Relaxed structures from a DFT study of Ga on Zn's site next to N on O's site in ZnO (P63mc)

They can include metastable forms, forms that only their symmetry keeps from distorting, and reference structures, such as a clean host or a free molecule. Many lattices were held, and may come from another functional. Learned potentials proposed many of the starting structures, and made any amorphous part.

A supercell with the defect (1 Ga, 1 N, 69 O and 69 Zn atoms), relaxed in r2SCAN:
140
Lattice="0 11.2078 -5.2115 8.0885 -8.4059 -5.2115 -8.0885 -8.4059 -5.2115" pbc="T T T"
O 0.004 -9.333 -13.667
O -0.009 -3.734 -13.656
Zn -0.019 -7.475 -13.031
Zn -1.63 -4.663 -13.019
Zn 1.61 -4.652 -13.032
Zn -3.246 -1.86 -13.022
Zn -0.009 -1.86 -13.024
Zn 3.234 -1.871 -13.036
O 0.001 -13.086 -11.051
O -1.613 -10.277 -11.066
O -3.232 -7.474 -11.055
O 0.004 -7.47 -11.066
O 3.224 -7.464 -11.088
O 1.613 -4.675 -11.067
O 3.233 -1.867 -11.057
O 1.624 0.936 -11.058
O 4.863 0.936 -11.061
O 1.612 -10.279 -11.05
O -1.619 -4.675 -11.047
O -3.239 -1.881 -11.045
O -0.006 -1.868 -11.05
O -1.608 0.942 -11.047
N -4.906 0.966 -11.024
Zn -0.028 -14.938 -10.417
Zn -1.62 -12.139 -10.425
Zn 1.615 -12.143 -10.421
Zn -0.004 -9.341 -10.424
Zn -1.619 -6.541 -10.42
Zn 1.618 -6.539 -10.424
Zn -3.238 -3.736 -10.416
Zn -0.005 -3.734 -10.425
Zn 3.231 -3.736 -10.433
Zn -4.854 -0.883 -10.436
Zn -1.633 -0.926 -10.425
Zn 1.612 -0.93 -10.43
Zn 4.85 -0.933 -10.43
Ga -6.422 1.84 -10.441
Zn -3.277 1.842 -10.437
Zn 0.001 1.869 -10.423
Zn 3.237 1.87 -10.43
Zn 6.452 1.886 -10.42
O -3.233 -9.344 -8.472
O 3.234 -9.337 -8.46
O 1.617 -6.539 -8.452
O 4.849 -6.539 -8.466
O 3.232 -3.739 -8.457
O 6.473 -3.734 -8.455
O 1.616 -0.932 -8.452
O 4.855 -0.931 -8.455
O -6.497 1.883 -8.533
O 3.238 1.87 -8.453
O -4.858 4.664 -8.452
O -1.622 -12.14 -8.449
O 1.614 -12.144 -8.445
O -0.003 -9.339 -8.449
O -4.855 -6.55 -8.426
O -1.616 -6.542 -8.445
O -6.472 -3.747 -8.44
O -3.233 -3.746 -8.435
O 0 -3.739 -8.449
O -4.857 -0.954 -8.425
O -1.618 -0.935 -8.444
O -3.219 1.88 -8.425
O 0.007 1.871 -8.443
O 6.466 1.875 -8.449
O -1.607 4.68 -8.439
O 1.623 4.672 -8.444
O 4.85 4.674 -8.447
Zn -4.839 0.924 -7.862
Zn -4.85 -10.276 -7.758
Zn -1.63 -10.271 -7.813
Zn 1.616 -10.272 -7.825
Zn 4.846 -10.275 -7.83
Zn -3.226 -7.495 -7.81
Zn 0.001 -7.475 -7.816
Zn 3.236 -7.471 -7.825
Zn -4.852 -4.677 -7.816
Zn -1.612 -4.677 -7.811
Zn 1.615 -4.671 -7.818
Zn 4.853 -4.671 -7.836
Zn -6.472 -1.878 -7.818
Zn -3.234 -1.874 -7.817
Zn -0.001 -1.87 -7.822
Zn 3.235 -1.869 -7.835
Zn 6.47 -1.867 -7.829
Zn -1.61 0.935 -7.818
Zn 1.622 0.936 -7.819
Zn 4.847 0.935 -7.816
Zn -3.224 3.742 -7.824
Zn 0.006 3.737 -7.815
Zn 3.236 3.737 -7.813
Zn -1.613 6.546 -7.821
Zn 1.64 6.542 -7.812
O 4.858 -4.668 -5.858
O 3.238 -1.868 -5.864
O -6.5 -7.551 -5.799
O -3.214 -7.458 -5.835
O 0.012 -7.47 -5.839
O 3.239 -7.472 -5.848
O 6.461 -7.467 -5.849
O -4.865 -4.692 -5.834
O -1.61 -4.665 -5.832
O 1.619 -4.67 -5.844
O -3.237 -1.875 -5.833
O 0 -1.872 -5.844
O -1.616 0.927 -5.832
O 1.621 0.936 -5.841
O -3.233 3.747 -5.842
O -0.002 3.729 -5.836
O 3.24 3.721 -5.834
O 1.617 6.513 -5.837
O -1.605 6.561 -5.84
O 0.056 9.405 -5.801
Zn -4.836 -6.558 -5.218
Zn -1.603 -6.537 -5.208
Zn 1.625 -6.534 -5.21
Zn 4.844 -6.526 -5.212
Zn -3.24 -3.747 -5.217
Zn 0.008 -3.735 -5.203
Zn 3.24 -3.73 -5.223
Zn -4.856 -0.927 -5.233
Zn -1.616 -0.942 -5.211
Zn 1.624 -0.938 -5.228
Zn 4.852 -0.943 -5.221
Zn -3.241 1.869 -5.238
Zn 0.001 1.863 -5.209
Zn 3.24 1.858 -5.201
Zn -1.612 4.681 -5.223
Zn 1.623 4.657 -5.209
Zn 0.026 7.466 -5.219
O 3.24 -3.735 -3.261
O 1.614 -0.931 -3.261
O -3.238 -3.74 -3.236
O 0.01 -3.726 -3.218
O -1.613 -0.941 -3.224
O 0.004 1.862 -3.222
Zn 0.016 -1.86 -2.619
Zn -1.626 0.935 -2.62
Zn 1.617 0.917 -2.62
Zn -0.004 3.736 -2.609
